Relaxed point defects in InGa3O3N2 (P63/mmc)

Each is one defect in a periodic cell, named by the atoms that it adds and removes. Nearby atoms may have rearranged, and its site needn't be the most stable one. Unless it was free, the lattice is the bulk crystal's, which may come from another functional.

O in place of one In atom (Ga42In13N28O43, charge -1), loosely relaxed in r2SCAN:
126
Lattice="-6.5707 -5.6904 0 -8.2133 2.8452 0 -1.6427 2.8452 -22.2127" pbc="T T T"
O -1.768 2.647 -21.336
O -6.535 1.925 -21.173
O -11.584 -0.958 -21.133
O -13.1 1.944 -21.127
O -9.895 1.87 -21.133
O -2.884 1.942 -21.05
O -8.296 4.66 -21.056
O -8.249 -0.728 -21.049
Ga -11.5 -0.937 -19.194
Ga -8.206 -0.917 -19.181
Ga -13.131 1.916 -19.183
Ga -9.851 1.89 -19.201
Ga -6.559 1.905 -19.22
Ga -8.221 4.75 -19.111
Ga -3.231 1.922 -18.973
N -13.138 0.012 -18.71
N -9.868 0.003 -18.679
N -6.553 0.021 -18.693
N -11.484 2.844 -18.697
N -8.207 2.833 -18.701
N -4.92 2.85 -18.729
N -8.176 -2.795 -18.614
Ga -13.136 0.006 -16.653
Ga -9.863 0.01 -16.655
Ga -6.561 0.015 -16.658
O -3.283 1.904 -16.706
Ga -8.206 2.842 -16.654
Ga -8.192 -2.816 -16.604
O -14.769 -0.953 -16.63
O -11.505 -0.952 -16.63
O -8.209 -0.913 -16.584
O -4.922 -0.946 -16.631
O -9.851 1.907 -16.608
O -6.56 1.91 -16.62
Ga -11.493 2.84 -16.637
Ga -4.932 2.853 -16.642
N -8.218 -2.846 -14.582
N -13.14 0.004 -14.587
N -9.864 0.008 -14.585
N -6.561 0.007 -14.586
N -3.285 0.017 -14.589
N -8.206 2.849 -14.586
N -4.913 2.847 -14.589
Ga -8.211 -0.931 -14.158
Ga -9.852 1.907 -14.153
Ga -14.778 -0.946 -14.142
Ga -11.497 -0.943 -14.144
Ga -4.924 -0.942 -14.145
Ga -6.561 1.904 -14.148
Ga -3.284 1.904 -14.11
O -11.505 -0.953 -12.183
O -14.789 -0.945 -12.183
O -8.215 -0.95 -12.191
O -4.925 -0.947 -12.185
O -9.861 1.903 -12.187
O -6.57 1.903 -12.185
O -3.289 1.899 -12.169
In -11.506 -2.843 -11.08
In -8.215 -2.843 -11.086
In -13.145 0 -11.095
In -9.859 0.001 -11.109
In -6.574 0.001 -11.103
In -3.288 -0.003 -11.086
In -8.218 2.846 -11.096
O -13.152 -1.895 -10.031
O -9.859 -1.892 -10.035
O -6.574 -1.893 -10.036
O -11.5 0.943 -10.037
O -8.22 0.945 -10.037
O -4.935 0.945 -10.034
O -1.647 0.947 -10.031
Ga -9.867 -1.904 -8.052
Ga -6.582 -1.902 -8.05
Ga -11.511 0.94 -8.058
Ga -8.23 0.943 -8.051
Ga -4.941 0.94 -8.052
Ga -13.157 -1.904 -8.041
Ga -1.655 0.939 -8.044
N -11.508 -2.852 -7.643
N -8.224 -2.85 -7.641
N -13.151 -0.001 -7.639
N -9.87 -0.006 -7.637
N -6.585 -0.003 -7.639
N -3.299 -0.009 -7.641
N -8.227 2.839 -7.634
Ga -8.226 -2.858 -5.559
Ga -4.942 -2.853 -5.56
Ga -11.516 -2.848 -5.565
O -13.158 -1.902 -5.64
O -9.866 -1.907 -5.616
O -6.585 -1.906 -5.622
Ga -9.871 -0.011 -5.561
Ga -6.587 -0.006 -5.57
Ga -3.299 -0.007 -5.561
O -11.512 0.943 -5.6
O -8.233 0.939 -5.613
O -4.939 0.942 -5.618
O -1.661 0.938 -5.623
Ga -8.229 2.837 -5.544
N -6.586 -0.01 -3.55
N -11.525 -2.851 -3.545
N -8.226 -2.857 -3.53
N -4.946 -2.851 -3.532
N -9.884 -0.02 -3.528
N -3.31 -0.006 -3.52
N -8.231 2.837 -3.526
Ga -9.879 -1.925 -3.053
Ga -6.589 -1.905 -3.058
Ga -3.306 -1.909 -3.063
Ga -4.961 0.948 -3.075
Ga -8.228 -4.759 -3
Ga -13.168 -1.907 -2.996
Ga -8.233 0.936 -3.03
O -8.239 0.732 -1.171
O -8.373 -4.704 -1.12
O -9.882 -1.968 -1.106
O -6.577 -1.91 -1.116
O -3.276 -1.876 -1.071
O -13.006 -1.8 -1.134
O -5.015 0.965 -1.112
In -9.832 -0.05 -0.136
In -6.645 -0.008 -0.061
In -3.33 0.051 -0.13
In -8.212 -2.92 -0.037
In -4.977 -2.899 -0.018
In -11.607 -2.83 -0.026

O in place of one In atom (Ga42In13N28O43, charge -3), loosely relaxed in r2SCAN:
126
Lattice="-6.5707 -5.6904 0 -8.2133 2.8452 0 -1.6427 2.8452 -22.2127" pbc="T T T"
In -13.219 0.015 -22.194
In -8.297 2.928 -22.193
In -9.875 0.03 -22.115
In -4.997 2.831 -22.081
O -13.159 1.93 -21.078
O -9.915 1.941 -21.055
O -6.657 1.867 -21.093
O -11.562 -0.899 -21.016
O -8.273 -0.737 -21.033
O -3.502 1.84 -21.041
O -8.042 4.652 -21.024
Ga -8.24 -0.936 -19.194
Ga -13.16 1.918 -19.169
Ga -6.61 1.902 -19.172
Ga -3.311 1.91 -19.196
Ga -8.23 4.756 -19.192
Ga -11.541 -0.924 -19.117
Ga -9.881 1.911 -19.145
N -8.239 -2.837 -18.656
N -13.174 0.03 -18.612
N -9.886 0.012 -18.624
N -6.589 0.009 -18.636
N -8.241 2.85 -18.627
N -11.522 2.855 -18.627
N -4.967 2.853 -18.642
Ga -8.23 -2.838 -16.653
O -11.517 -0.946 -16.552
Ga -13.162 0.011 -16.618
Ga -9.872 0.006 -16.623
Ga -6.587 0.003 -16.634
Ga -4.948 2.847 -16.634
Ga -11.517 2.855 -16.628
Ga -8.229 2.851 -16.627
O -14.803 -0.944 -16.534
O -8.229 -0.943 -16.54
O -4.943 -0.936 -16.514
O -9.874 1.905 -16.532
O -6.588 1.899 -16.537
O -3.304 1.907 -16.539
N -8.221 -2.844 -14.553
N -13.145 -0.002 -14.543
N -9.864 -0.001 -14.547
N -6.579 0.002 -14.544
N -3.289 0.003 -14.541
N -8.219 2.845 -14.543
N -4.936 2.847 -14.548
Ga -14.79 -0.945 -14.15
Ga -4.932 -0.944 -14.152
Ga -3.289 1.902 -14.152
Ga -11.502 -0.949 -14.138
Ga -8.217 -0.947 -14.15
Ga -9.859 1.899 -14.148
Ga -6.575 1.898 -14.145
O -14.765 -0.958 -12.17
O -11.48 -0.959 -12.162
O -8.198 -0.955 -12.17
O -4.913 -0.96 -12.171
O -9.835 1.884 -12.168
O -6.549 1.888 -12.166
O -3.268 1.89 -12.17
In -8.191 -2.856 -11.103
In -13.12 -0.011 -11.092
In -9.834 -0.011 -11.087
In -6.548 -0.013 -11.095
In -3.264 -0.013 -11.109
In -8.189 2.833 -11.099
In -4.906 2.833 -11.088
O -13.118 -1.91 -10.031
O -9.827 -1.914 -10.033
O -6.551 -1.912 -10.035
O -11.475 0.941 -10.036
O -8.186 0.937 -10.03
O -4.897 0.93 -10.035
O -1.617 0.933 -10.038
Ga -1.597 0.922 -8.063
Ga -13.087 -1.917 -8.042
Ga -9.814 -1.928 -8.043
Ga -6.528 -1.921 -8.046
Ga -11.454 0.922 -8.048
Ga -8.171 0.912 -8.039
Ga -4.88 0.923 -8.047
N -11.45 -2.876 -7.66
N -13.098 -0.017 -7.663
N -9.817 -0.029 -7.664
N -6.518 -0.024 -7.658
N -8.166 2.822 -7.654
N -8.166 -2.878 -7.649
N -3.229 -0.022 -7.646
O -13.057 -1.908 -5.695
O -9.805 -1.923 -5.683
O -6.519 -1.922 -5.68
O -11.451 0.919 -5.674
O -8.169 0.882 -5.698
O -4.873 0.923 -5.665
Ga -8.162 -2.863 -5.56
Ga -4.88 -2.867 -5.556
Ga -3.231 -0.029 -5.563
O -1.574 0.92 -5.607
Ga -8.127 2.795 -5.605
Ga -11.436 -2.873 -5.545
Ga -9.817 -0.036 -5.548
Ga -6.513 -0.03 -5.549
N -8.072 2.764 -3.651
N -8.159 -2.857 -3.559
N -4.891 -2.867 -3.553
N -6.498 -0.033 -3.55
N -3.215 -0.039 -3.561
N -11.418 -2.885 -3.541
N -9.824 -0.037 -3.544
Ga -8.079 -4.803 -3.151
Ga -13.077 -1.937 -3.012
Ga -9.801 -1.935 -2.964
Ga -6.534 -1.923 -3.005
Ga -3.25 -1.924 -3.012
Ga -8.158 0.911 -3.008
Ga -4.851 0.911 -2.995
O -7.566 -4.925 -1.333
O -8.96 -4.357 -1.162
O -12.93 -1.799 -1.175
O -8.23 0.727 -1.171
O -6.606 -1.879 -1.085
O -3.356 -1.863 -1.092
O -4.987 0.93 -1.08
O -9.884 -1.829 -1.042
In -5.018 -2.937 -0.009
In -9.863 0.113 -0.011

O in place of one In atom (Ga42In13N28O43, charge -2, atomic moments summing to 0.9 μB), loosely relaxed in r2SCAN:
126
Lattice="-6.5707 -5.6904 0 -8.2133 2.8452 0 -1.6427 2.8452 -22.2127" pbc="T T T"
O -2.118 2.553 -21.389
O -6.507 1.905 -21.161
O -11.504 -0.948 -21.121
O -13.089 1.944 -21.116
O -9.897 1.897 -21.118
O -8.21 -0.655 -21.04
O -3.297 1.893 -21.034
O -7.99 4.603 -21.046
Ga -11.506 -0.936 -19.195
Ga -8.203 -0.933 -19.206
Ga -13.132 1.907 -19.183
Ga -9.854 1.884 -19.193
Ga -6.57 1.902 -19.226
Ga -8.204 4.741 -19.205
Ga -3.269 1.911 -18.993
N -13.137 0.015 -18.671
N -9.865 -0.007 -18.665
N -6.552 0.014 -18.673
N -11.489 2.832 -18.668
N -8.216 2.828 -18.681
N -4.945 2.858 -18.683
N -8.184 -2.826 -18.646
Ga -13.142 0.004 -16.656
Ga -9.862 0.001 -16.655
Ga -6.567 0.009 -16.658
O -3.292 1.9 -16.688
Ga -8.214 2.842 -16.661
Ga -8.199 -2.831 -16.634
O -14.777 -0.955 -16.581
O -11.505 -0.949 -16.574
O -8.211 -0.931 -16.572
O -4.929 -0.946 -16.572
O -9.856 1.897 -16.571
O -6.573 1.901 -16.57
Ga -11.498 2.835 -16.633
Ga -4.944 2.854 -16.641
N -8.227 -2.851 -14.583
N -13.144 0.001 -14.571
N -9.863 0.001 -14.573
N -6.572 -0.001 -14.572
N -3.287 0.015 -14.575
N -8.214 2.845 -14.572
N -4.919 2.839 -14.577
Ga -14.785 -0.948 -14.16
Ga -11.5 -0.947 -14.159
Ga -8.216 -0.942 -14.164
Ga -4.929 -0.945 -14.157
Ga -9.855 1.901 -14.16
Ga -6.571 1.897 -14.161
Ga -3.287 1.9 -14.118
O -11.504 -0.956 -12.182
O -8.216 -0.955 -12.186
O -14.793 -0.945 -12.184
O -4.925 -0.946 -12.182
O -9.864 1.899 -12.183
O -6.569 1.9 -12.182
O -3.288 1.898 -12.165
In -8.214 -2.845 -11.089
In -13.146 -0.001 -11.109
In -9.859 -0.002 -11.113
In -6.574 0 -11.111
In -3.289 -0.004 -11.091
In -8.218 2.845 -11.11
In -4.935 2.846 -11.087
O -13.153 -1.895 -10.032
O -9.859 -1.894 -10.033
O -6.57 -1.894 -10.034
O -11.501 0.94 -10.036
O -8.218 0.947 -10.039
O -4.934 0.945 -10.032
O -1.644 0.944 -10.03
Ga -11.506 0.942 -8.056
Ga -8.224 0.948 -8.055
Ga -13.152 -1.899 -8.046
Ga -9.862 -1.9 -8.05
Ga -6.577 -1.898 -8.049
Ga -4.936 0.946 -8.049
Ga -1.647 0.942 -8.047
N -11.504 -2.845 -7.648
N -8.219 -2.848 -7.647
N -13.146 0.001 -7.644
N -9.862 -0.001 -7.643
N -6.58 0.003 -7.647
N -3.291 -0.005 -7.647
N -8.219 2.843 -7.636
O -6.579 -1.899 -5.651
Ga -8.218 -2.85 -5.561
Ga -11.507 -2.844 -5.567
Ga -4.938 -2.847 -5.561
O -13.149 -1.897 -5.644
O -9.859 -1.901 -5.641
Ga -9.864 -0.005 -5.561
Ga -6.582 0 -5.573
Ga -3.291 -0.004 -5.567
O -11.506 0.943 -5.628
O -8.227 0.946 -5.628
O -4.932 0.947 -5.646
O -1.65 0.945 -5.634
Ga -8.219 2.842 -5.543
N -11.507 -2.849 -3.558
N -6.577 0.002 -3.566
N -8.215 -2.84 -3.547
N -4.943 -2.841 -3.546
N -9.878 -0.014 -3.54
N -3.297 -0.005 -3.55
N -8.219 2.844 -3.529
Ga -3.301 -1.903 -3.055
Ga -4.943 0.946 -3.067
Ga -8.221 -4.746 -3.013
Ga -13.15 -1.898 -2.996
Ga -9.868 -1.917 -3.038
Ga -6.582 -1.888 -3.043
Ga -8.225 0.941 -3.019
O -8.403 -4.652 -1.16
O -8.233 0.71 -1.172
O -9.869 -1.958 -1.103
O -6.56 -1.872 -1.118
O -3.275 -1.879 -1.1
O -12.965 -1.783 -1.148
O -4.975 0.951 -1.146
In -9.835 -0.04 -0.117
In -3.312 0.052 -0.112
In -8.175 -2.905 -0.02
In -4.962 -2.892 -0.014
In -11.579 -2.845 -0.008
In -6.617 0.046 -0.009

N in place of one O atom (Ga42In14N29O41, charge -1), loosely relaxed in r2SCAN:
126
Lattice="-6.5707 -5.6904 0 -8.2133 2.8452 0 -1.6427 2.8452 -22.2127" pbc="T T T"
In -8.215 -2.802 -22.176
In -9.818 -0.021 -22.175
In -6.607 -0.023 -22.174
N -8.213 -0.948 -21.159
O -11.529 -0.956 -21.122
O -13.105 1.887 -21.12
O -9.864 1.933 -21.121
O -6.562 1.929 -21.122
O -3.312 1.871 -21.121
O -8.193 4.72 -21.122
Ga -8.212 -0.946 -19.256
Ga -11.497 -0.944 -19.168
Ga -13.141 1.901 -19.166
Ga -9.854 1.897 -19.166
Ga -6.568 1.897 -19.168
Ga -3.282 1.9 -19.167
Ga -8.215 4.746 -19.168
N -8.215 -2.848 -18.687
N -13.143 0 -18.699
N -9.859 0.001 -18.688
N -6.568 0.002 -18.687
N -11.498 2.845 -18.695
N -8.213 2.844 -18.699
N -4.927 2.846 -18.699
Ga -8.217 -2.842 -16.663
Ga -13.142 -0.001 -16.655
Ga -9.856 -0.001 -16.663
Ga -6.574 -0.002 -16.662
Ga -11.498 2.844 -16.654
Ga -8.214 2.848 -16.655
Ga -4.929 2.844 -16.655
O -11.503 -0.951 -16.617
O -4.926 -0.951 -16.616
O -14.783 -0.948 -16.62
O -8.215 -0.948 -16.599
O -9.855 1.901 -16.617
O -6.572 1.9 -16.618
O -3.291 1.895 -16.615
N -8.214 -2.849 -14.586
N -13.142 -0.001 -14.582
N -9.859 0 -14.587
N -6.568 0.001 -14.587
N -3.285 -0.002 -14.582
N -8.213 2.844 -14.583
N -4.927 2.844 -14.582
Ga -14.783 -0.946 -14.158
Ga -11.497 -0.948 -14.159
Ga -8.212 -0.947 -14.169
Ga -4.926 -0.947 -14.158
Ga -9.854 1.897 -14.159
Ga -6.569 1.898 -14.159
Ga -3.283 1.897 -14.159
O -14.783 -0.948 -12.181
O -11.498 -0.949 -12.181
O -8.212 -0.948 -12.186
O -4.927 -0.947 -12.18
O -9.855 1.898 -12.181
O -6.57 1.898 -12.181
O -3.285 1.896 -12.181
In -8.213 -2.844 -11.111
In -13.14 0.001 -11.109
In -9.855 0 -11.111
In -6.571 0 -11.111
In -3.285 0 -11.108
In -8.213 2.846 -11.108
In -4.927 2.845 -11.108
O -13.141 -1.896 -10.027
O -9.854 -1.897 -10.029
O -6.571 -1.896 -10.029
O -11.498 0.947 -10.029
O -8.213 0.948 -10.029
O -4.929 0.948 -10.028
O -1.642 0.949 -10.028
Ga -13.141 -1.897 -8.057
Ga -9.854 -1.896 -8.059
Ga -6.572 -1.896 -8.058
Ga -11.5 0.946 -8.059
Ga -8.216 0.947 -8.059
Ga -4.93 0.949 -8.058
Ga -1.643 0.946 -8.058
N -11.496 -2.842 -7.624
N -8.212 -2.844 -7.622
N -13.142 0.003 -7.622
N -9.856 0.002 -7.625
N -6.571 0.003 -7.623
N -3.286 0.001 -7.625
N -8.211 2.847 -7.623
Ga -11.492 -2.843 -5.559
Ga -8.211 -2.846 -5.557
Ga -4.928 -2.844 -5.557
O -13.137 -1.897 -5.584
O -9.85 -1.891 -5.585
O -6.57 -1.892 -5.583
Ga -9.854 0.002 -5.553
Ga -6.573 0.006 -5.557
Ga -3.287 -0.004 -5.559
O -11.495 0.944 -5.586
O -1.645 0.947 -5.583
O -8.218 0.95 -5.585
O -4.927 0.95 -5.589
Ga -8.212 2.847 -5.558
N -11.484 -2.845 -3.519
N -8.209 -2.847 -3.518
N -4.931 -2.847 -3.518
N -9.856 0.001 -3.495
N -6.576 0.013 -3.518
N -3.293 -0.009 -3.519
N -8.211 2.851 -3.518
Ga -8.222 -4.749 -3.049
Ga -13.133 -1.903 -3.046
Ga -9.845 -1.903 -3.035
Ga -6.572 -1.89 -3.048
Ga -3.297 -1.904 -3.035
Ga -4.929 0.947 -3.047
Ga -8.216 0.959 -3.035
O -8.267 -4.775 -1.126
O -13.086 -1.928 -1.123
O -9.82 -1.91 -1.078
O -3.315 -1.922 -1.079
O -6.571 -1.835 -1.125
O -4.928 0.948 -1.097
O -8.221 0.985 -1.078
In -11.493 -2.845 0
In -9.856 0 -0.006
In -6.574 0.004 -0.001
In -3.288 -0.006 -0.002

N in place of one Ga atom (Ga41In14N29O42, charge +2), loosely relaxed in r2SCAN:
126
Lattice="-6.5707 -5.6904 0 -8.2133 2.8452 0 -1.6427 2.8452 -22.2127" pbc="T T T"
In -11.501 2.833 -22.208
O -8.223 -0.987 -21.392
O -11.479 -0.962 -21.1
O -13.162 1.9 -21.091
O -9.856 1.864 -21.105
O -6.593 1.873 -21.098
O -3.268 1.896 -21.116
O -8.218 4.757 -21.125
Ga -11.418 -1.068 -19.193
Ga -14.757 -0.807 -19.228
Ga -13.118 1.822 -19.191
Ga -9.788 1.914 -19.202
Ga -6.705 1.92 -19.193
Ga -3.284 1.954 -19.212
N -8.215 -0.865 -18.971
N -7.073 -0.263 -18.966
N -9.403 -0.279 -18.916
N -8.2 -2.439 -18.726
N -13.037 -0.037 -18.722
N -11.487 2.848 -18.749
N -4.984 2.752 -18.726
N -8.262 2.969 -18.72
O -11.36 -0.916 -16.869
O -5.067 -0.859 -16.914
O -9.866 1.769 -16.88
O -6.612 1.776 -16.883
O -3.205 1.929 -16.799
O -14.813 -0.893 -16.741
Ga -13.118 0.018 -16.709
Ga -11.502 2.848 -16.726
Ga -4.917 2.818 -16.712
Ga -8.242 2.856 -16.7
Ga -8.196 -2.739 -16.613
O -8.191 -0.846 -16.443
Ga -9.835 0 -16.353
Ga -6.572 0.026 -16.301
N -13.119 0.018 -14.691
N -3.283 -0.007 -14.7
N -8.214 2.837 -14.68
N -4.949 2.853 -14.693
N -8.221 -2.836 -14.587
N -9.881 0.02 -14.447
N -6.526 0.019 -14.414
Ga -14.782 -0.935 -14.151
Ga -11.529 -0.956 -14.071
Ga -4.868 -0.96 -14.053
Ga -9.857 1.943 -14.067
Ga -6.569 1.947 -14.053
Ga -3.291 1.9 -14.14
Ga -8.211 -0.959 -14.035
O -11.521 -0.964 -12.174
O -4.888 -0.966 -12.163
O -14.763 -0.946 -12.222
O -9.854 1.937 -12.173
O -6.571 1.935 -12.164
O -3.309 1.889 -12.217
O -8.213 -0.944 -12.138
In -8.212 -2.854 -11.092
In -9.861 0.009 -11.057
In -6.564 0.004 -11.059
In -11.493 -2.844 -11.032
In -13.144 -0.006 -11.032
In -3.281 0.01 -11.028
In -8.211 2.866 -11.041
O -13.142 -1.894 -10.006
O -9.846 -1.9 -10.032
O -6.576 -1.899 -10.031
O -11.49 0.946 -10.018
O -4.933 0.946 -10.02
O -8.212 0.958 -10.031
O -1.64 0.97 -10.024
Ga -13.145 -1.899 -8.007
Ga -9.852 -1.9 -8.031
Ga -6.576 -1.899 -8.03
Ga -11.498 0.941 -8.008
Ga -8.218 0.944 -8.033
Ga -4.933 0.946 -8.008
Ga -1.643 0.948 -8.016
N -11.494 -2.841 -7.625
N -8.212 -2.846 -7.614
N -13.148 0.002 -7.62
N -9.851 -0.004 -7.624
N -6.577 -0.002 -7.622
N -3.284 0 -7.628
N -8.216 2.841 -7.618
Ga -11.49 -2.849 -5.551
O -13.139 -1.903 -5.58
O -9.852 -1.897 -5.57
O -6.571 -1.897 -5.559
Ga -6.573 0.001 -5.551
Ga -3.291 -0.01 -5.551
O -11.496 0.938 -5.601
O -8.218 0.945 -5.562
O -4.929 0.944 -5.602
O -1.647 0.942 -5.566
Ga -8.212 -2.848 -5.548
Ga -4.93 -2.848 -5.546
Ga -9.855 -0.006 -5.547
Ga -8.215 2.839 -5.546
N -11.486 -2.86 -3.512
N -8.216 -2.85 -3.497
N -4.926 -2.853 -3.503
N -9.862 -0.003 -3.491
N -6.572 0.006 -3.507
N -3.301 -0.019 -3.515
N -8.214 2.843 -3.496
Ga -8.234 -4.757 -3.08
Ga -13.129 -1.912 -3.075
Ga -9.857 -1.903 -3.059
Ga -6.572 -1.895 -3.075
Ga -8.218 0.942 -3.064
Ga -4.931 0.937 -3.054
Ga -3.292 -1.91 -3.045
O -8.298 -4.797 -1.136
O -13.062 -1.942 -1.132
O -9.848 -1.901 -1.066
O -3.296 -1.924 -1.061
O -6.572 -1.833 -1.124
O -8.228 0.935 -1.076
O -4.926 0.934 -1.067
In -8.191 -2.878 -0.073
In -4.963 -2.877 -0.057
In -8.216 2.856 -0.105
In -11.482 -2.858 -0.02
In -6.58 0.001 -0.025
In -3.297 -0.025 -0.01

N in place of one Ga atom (Ga41In14N29O42, charge -2), loosely relaxed in r2SCAN:
126
Lattice="-6.5707 -5.6904 0 -8.2133 2.8452 0 -1.6427 2.8452 -22.2127" pbc="T T T"
In -9.82 0.016 -22.201
In -6.543 0.015 -22.19
In -8.182 -2.808 -21.742
O -11.48 -0.944 -21.172
O -13.08 1.881 -21.174
O -9.842 1.928 -21.152
O -6.527 1.934 -21.167
O -8.183 -0.752 -21.128
O -3.405 1.824 -21.142
O -8.038 4.664 -21.142
N -8.169 -2.818 -19.316
Ga -11.477 -0.943 -19.205
Ga -13.068 1.906 -19.21
Ga -9.82 1.881 -19.175
Ga -6.491 1.912 -19.19
Ga -3.228 1.917 -19.13
Ga -8.194 4.744 -19.118
Ga -8.156 -0.922 -18.94
N -9.89 0.004 -18.751
N -6.435 0.036 -18.791
N -13.114 0.009 -18.727
N -8.166 2.817 -18.732
N -11.445 2.855 -18.706
N -4.867 2.871 -18.695
O -8.116 -0.587 -16.918
Ga -13.159 -0.017 -16.701
Ga -6.465 0.05 -16.688
Ga -11.428 2.823 -16.652
Ga -8.169 2.8 -16.704
O -14.703 -1.033 -16.574
O -4.871 -0.958 -16.609
O -11.507 -0.929 -16.572
Ga -9.83 -0.055 -16.64
O -9.835 1.866 -16.613
O -6.475 1.929 -16.613
O -3.193 1.864 -16.632
Ga -4.817 2.874 -16.629
N -8.881 -2.614 -16.05
N -8.407 -2.861 -14.671
N -13.165 -0.007 -14.563
N -9.876 -0.014 -14.564
N -6.586 -0.033 -14.578
N -3.301 -0.015 -14.555
N -8.233 2.79 -14.579
N -4.954 2.818 -14.551
Ga -14.848 -0.966 -14.5
Ga -11.525 -0.966 -14.184
Ga -4.946 -0.976 -14.171
Ga -8.244 -0.929 -14.172
Ga -9.868 1.88 -14.169
Ga -6.596 1.879 -14.182
Ga -3.399 1.835 -14.048
O -11.513 -0.979 -12.18
O -8.233 -0.981 -12.195
O -14.864 -0.945 -12.241
O -4.945 -0.943 -12.179
O -9.897 1.872 -12.176
O -6.58 1.876 -12.183
O -3.32 1.865 -12.123
In -13.194 -0.03 -11.209
In -8.243 2.852 -11.195
In -8.222 -2.869 -11.102
In -9.88 -0.022 -11.124
In -6.599 -0.013 -11.122
In -3.311 -0.037 -11.068
In -4.964 2.836 -11.082
O -13.187 -1.899 -10.041
O -9.867 -1.912 -10.022
O -6.58 -1.908 -10.029
O -11.543 0.902 -10.031
O -8.239 0.945 -10.043
O -4.96 0.932 -10.009
O -1.657 0.919 -10.015
Ga -13.164 -1.904 -8.073
Ga -9.866 -1.907 -8.06
Ga -6.578 -1.907 -8.067
Ga -11.518 0.928 -8.071
Ga -8.227 0.94 -8.075
Ga -4.944 0.938 -8.053
Ga -1.65 0.931 -8.058
N -8.222 -2.853 -7.619
N -11.511 -2.849 -7.624
N -13.155 -0.009 -7.61
N -9.868 -0.008 -7.619
N -6.584 -0.009 -7.615
N -3.299 -0.015 -7.621
N -8.222 2.833 -7.617
Ga -8.214 -2.859 -5.551
Ga -11.511 -2.842 -5.55
O -13.149 -1.906 -5.592
O -9.859 -1.902 -5.569
O -6.576 -1.899 -5.568
Ga -9.852 0 -5.55
Ga -6.581 0 -5.551
Ga -3.28 -0.007 -5.552
O -11.503 0.938 -5.564
O -8.219 0.946 -5.591
O -4.927 0.947 -5.571
O -1.643 0.939 -5.599
Ga -4.936 -2.86 -5.549
Ga -8.215 2.837 -5.546
N -8.209 -2.862 -3.509
N -4.933 -2.86 -3.51
N -11.508 -2.836 -3.502
N -9.84 0.005 -3.501
N -6.576 0.009 -3.513
N -3.267 -0.001 -3.508
N -8.21 2.845 -3.512
Ga -9.849 -1.901 -3.055
Ga -3.29 -1.909 -3.054
Ga -4.921 0.944 -3.063
Ga -8.192 -4.755 -2.977
Ga -13.16 -1.907 -2.972
Ga -6.572 -1.895 -3.048
Ga -8.208 0.967 -2.98
O -9.817 -1.896 -1.117
O -6.549 -1.86 -1.123
O -3.288 -1.91 -1.126
O -4.89 0.947 -1.139
O -8.145 -4.753 -1.04
O -13.163 -1.91 -1.034
O -8.19 1.015 -1.045
In -11.472 -2.844 -0.039
In -9.825 0.014 -0.039
In -6.546 0.01 -0.02
In -3.257 0.01 -0.042
